Relaxed structures: R3m BaTiO3(11-20) on Fd-3m Ge(110)

3 cells of BaTiO3(11-20) on 3 of Ge(110), with [0001] along [1-1-2]; the film is strained by +0.1% and −0.2% in the plane and +0.4% along its normal. The learned potential PET-MAD placed the film on the substrate, for up to three pairs of terminations. DFT then relaxed up to 6 Å on each side of the interface, with the rest of the substrate held and the rest of the film rigid, and the same atoms of each slab alone.

The interface (21 Ba, 66 Ge, 6 H, 63 O and 21 Ti atoms), relaxed in r2SCAN+rVV10:
177
Lattice="4.0008 5.658 0 -8.0016 5.658 0 0 0 56" pbc="T T F"
H 0.011 1.942 6.788
H -6 5.136 6.784
H -1.999 5.136 6.784
H 2.002 5.136 6.784
H -3.99 7.6 6.788
H 0.011 7.6 6.788
Ge -3.997 2.852 8.03
Ge 0.004 2.852 8.03
Ge -1.997 4.229 8.03
Ge 2.004 4.229 8.03
Ge -3.997 8.509 8.03
Ge -1.997 9.887 8.03
Ge 0.004 1.418 10.001
Ge -5.998 5.659 10.002
Ge -1.997 5.659 10.002
Ge 2.004 5.659 10.002
Ge -3.997 7.076 10.001
Ge 0.004 7.076 10.001
Ge -3.999 2.829 12.004
Ge 0.002 2.829 12.004
Ge -5.999 4.246 12.004
Ge -1.998 4.246 12.004
Ge 2.003 4.246 12.004
Ge -3.999 8.487 12.004
Ge 0 1.415 14.005
Ge -6.001 5.658 14.005
Ge -2 5.658 14.005
Ge 2 5.658 14.005
Ge -4.001 7.072 14.005
Ge 0 7.072 14.005
Ge -4.001 2.829 16.005
Ge 0 2.829 16.005
Ge -6.001 4.244 16.005
Ge -2 4.244 16.005
Ge 2 4.244 16.005
Ge -4.001 8.487 16.005
Ge 0 1.415 18.005
Ge -6.001 5.658 18.005
Ge -2 5.658 18.005
Ge 2 5.658 18.005
Ge -4.001 7.072 18.005
Ge 0 7.072 18.005
Ge -4.001 2.829 20.006
Ge 0 2.829 20.006
Ge -6.001 4.244 20.006
Ge -2 4.244 20.006
Ge 2 4.244 20.006
Ge -4.001 8.487 20.006
Ge 0 1.415 22.006
Ge -6.001 5.658 22.006
Ge -2 5.658 22.006
Ge 2 5.658 22.006
Ge -4.001 7.072 22.006
Ge 0 7.072 22.006
Ge 2.032 4.205 23.935
Ge 0.012 2.836 24.023
Ge -4.049 2.868 23.958
Ge -2.023 4.236 24.017
Ge -3.993 8.456 24.039
Ge -6.037 4.285 24.058
Ge 2.009 5.732 25.803
Ge -0.024 7.023 25.845
Ge -2.062 5.654 26.023
Ge 0.02 1.457 26.057
Ge -4.052 7.107 26.098
Ge -5.997 5.63 26.153
Ge 2.082 4.489 27.812
Ge 0.065 3.093 27.979
Ge -2.218 4.157 28.009
Ge 0.047 7.978 28.029
Ge -1.959 9.481 27.956
Ge -4.162 8.485 28.178
O -2.629 5.205 29.498
O 0.443 2.209 29.567
O -5.878 4.389 29.75
Ba -5.229 6.69 30.736
Ba 1.444 4.762 31.001
Ba -3.88 2.99 31.078
Ti -1.992 5.788 31.14
O -2.503 7.571 31.069
Ti -3.112 9.602 31.117
O -3.957 11.263 31.091
Ti -0.461 2.023 31.186
O -1.161 3.739 31.151
O -1.931 1.419 32.318
O -0.493 6.165 32.287
O -4.597 8.939 32.324
O 0.839 2.343 32.407
O -3.261 5.264 32.376
O -5.91 4.293 32.463
O -3.864 2.862 33.812
O 1.478 4.727 33.802
O -5.19 6.631 33.85
Ti 0.824 6.709 33.84
Ti -5.79 8.595 33.845
Ba -1.186 3.858 33.878
Ti -4.536 4.851 33.922
Ba -7.869 5.74 33.869
Ba -2.528 7.625 33.856
O -1.89 1.449 35.182
O -3.213 5.222 35.218
O -0.552 6.177 35.218
O -4.526 9.001 35.196
O 0.788 2.407 35.251
O -5.863 4.304 35.26
Ti -0.466 2.04 36.667
Ba -3.841 2.922 36.667
O -1.194 3.779 36.67
Ba 1.493 4.808 36.667
O -7.862 5.665 36.67
Ti -1.8 5.812 36.667
Ba -5.175 6.694 36.667
O -2.527 7.551 36.67
Ti -3.134 9.584 36.667
O -1.909 1.447 38.108
O 0.757 2.393 38.075
O -5.911 4.279 38.075
O -3.243 5.219 38.108
O -0.577 6.165 38.075
O -4.576 8.991 38.108
O -3.861 2.836 39.508
Ba -1.174 3.865 39.505
O 1.473 4.722 39.508
Ti -4.467 4.869 39.505
Ba -7.842 5.751 39.505
O -5.195 6.608 39.508
Ti 0.867 6.755 39.505
Ba -2.508 7.637 39.505
Ti -5.801 8.641 39.505
O -1.91 1.45 40.913
O 0.758 2.39 40.946
O -5.91 4.276 40.946
O -3.244 5.222 40.913
O -0.576 6.162 40.946
O -4.577 8.994 40.913
Ti -0.466 2.04 42.343
Ba -3.841 2.922 42.344
O -1.194 3.779 42.347
Ba 1.493 4.808 42.344
O -7.862 5.665 42.347
Ti -1.8 5.812 42.343
Ba -5.175 6.694 42.344
O -2.527 7.551 42.347
Ti -3.134 9.584 42.343
O -1.909 1.447 43.784
O 0.757 2.393 43.751
O -5.911 4.279 43.751
O -3.243 5.219 43.784
O -0.577 6.165 43.751
O -4.576 8.991 43.784
Ba -1.19 3.864 45.144
Ba -7.858 5.75 45.144
Ba -2.524 7.636 45.144
O -3.873 2.839 45.197
O 1.462 4.725 45.197
Ti -4.462 4.894 45.202
O -5.207 6.611 45.197
Ti 0.873 6.78 45.202
Ti -5.795 8.666 45.202
O 0.746 2.389 46.511
O -5.922 4.274 46.511
O -0.588 6.16 46.511
O -1.996 1.412 46.662
O -3.329 5.184 46.662
O -4.663 8.956 46.662
Ti -0.331 2.053 47.921
Ti -1.665 5.825 47.921
Ti -2.999 9.597 47.921
O -1.323 3.764 48.002
O -7.991 5.65 48.002
O -2.657 7.536 48.002
Ba -3.863 2.906 48.145
Ba 1.471 4.792 48.145
Ba -5.197 6.678 48.145
O 0.813 2.413 49.18
O -5.855 4.299 49.18
O -0.521 6.185 49.18

The strained slab of R3m BaTiO3(11-20) alone (21 Ba, 63 O and 21 Ti atoms), relaxed in r2SCAN+rVV10:
105
Lattice="4.0008 5.658 0 -8.0016 5.658 0 0 0 33.6" pbc="T T F"
O 0.818 2.442 7.14
O -5.85 4.328 7.14
O -0.515 6.214 7.14
Ba -3.875 2.909 8.183
Ba 1.46 4.795 8.183
Ba -5.209 6.681 8.183
O 0.001 0.027 8.309
O -1.333 3.799 8.309
O -2.666 7.571 8.308
Ti -0.327 2.033 8.379
Ti -1.66 5.805 8.379
Ti -2.994 9.578 8.379
O -2.015 1.43 9.641
O -3.348 5.202 9.641
O -4.682 8.974 9.641
O 0.726 2.396 9.803
O -5.942 4.282 9.803
O -0.607 6.168 9.803
O -3.891 2.853 11.107
O 1.443 4.739 11.107
Ti -4.468 4.897 11.107
O -5.225 6.626 11.107
Ti 0.866 6.784 11.107
Ti -5.802 8.669 11.107
Ba -1.202 3.869 11.154
Ba -7.87 5.755 11.154
Ba -2.535 7.641 11.154
O -1.901 1.465 12.495
O -3.235 5.237 12.495
O -4.569 9.009 12.495
O 0.754 2.402 12.583
O -5.914 4.288 12.583
O -0.58 6.174 12.583
Ti -0.478 2.059 13.958
Ba -3.853 2.941 13.959
O -1.206 3.798 13.962
Ba 1.481 4.827 13.959
O -7.874 5.684 13.962
Ti -1.812 5.831 13.958
Ba -5.187 6.713 13.959
O -2.539 7.57 13.962
Ti -3.145 9.603 13.958
O -1.921 1.466 15.399
O 0.745 2.412 15.367
O -5.923 4.297 15.367
O -3.255 5.238 15.399
O -0.588 6.184 15.367
O -4.588 9.01 15.399
O -3.873 2.855 16.8
Ba -1.186 3.884 16.797
O 1.462 4.741 16.8
Ti -4.479 4.888 16.796
Ba -7.854 5.77 16.797
O -5.206 6.627 16.8
Ti 0.856 6.774 16.796
Ba -2.52 7.656 16.797
Ti -5.812 8.66 16.796
O -1.922 1.468 18.205
O 0.746 2.409 18.237
O -5.922 4.295 18.237
O -3.255 5.24 18.205
O -0.587 6.181 18.237
O -4.589 9.012 18.205
Ti -0.478 2.059 19.634
Ba -3.853 2.941 19.635
O -1.206 3.798 19.638
Ba 1.481 4.827 19.635
O -7.874 5.684 19.638
Ti -1.812 5.831 19.634
Ba -5.187 6.713 19.635
O -2.539 7.57 19.638
Ti -3.145 9.603 19.634
O 0.745 2.412 21.043
O -5.923 4.297 21.043
O -0.588 6.184 21.043
O -1.921 1.466 21.075
O -3.255 5.238 21.075
O -4.588 9.01 21.075
Ba -1.202 3.883 22.435
Ba -7.87 5.769 22.435
Ba -2.535 7.655 22.435
O -3.885 2.858 22.488
O 1.45 4.744 22.488
Ti -4.474 4.913 22.493
O -5.218 6.63 22.488
Ti 0.861 6.799 22.493
Ti -5.807 8.685 22.493
O 0.734 2.407 23.803
O -5.934 4.293 23.803
O -0.599 6.179 23.803
O -2.007 1.43 23.953
O -3.341 5.202 23.953
O -4.674 8.975 23.953
Ti -0.343 2.072 25.212
Ti -1.677 5.844 25.212
Ti -3.01 9.616 25.212
O -0.001 0.011 25.293
O -1.335 3.783 25.293
O -2.669 7.555 25.293
Ba -3.875 2.925 25.436
Ba 1.459 4.811 25.436
Ba -5.209 6.697 25.436
O 0.801 2.432 26.471
O -5.867 4.317 26.471
O -0.533 6.204 26.471
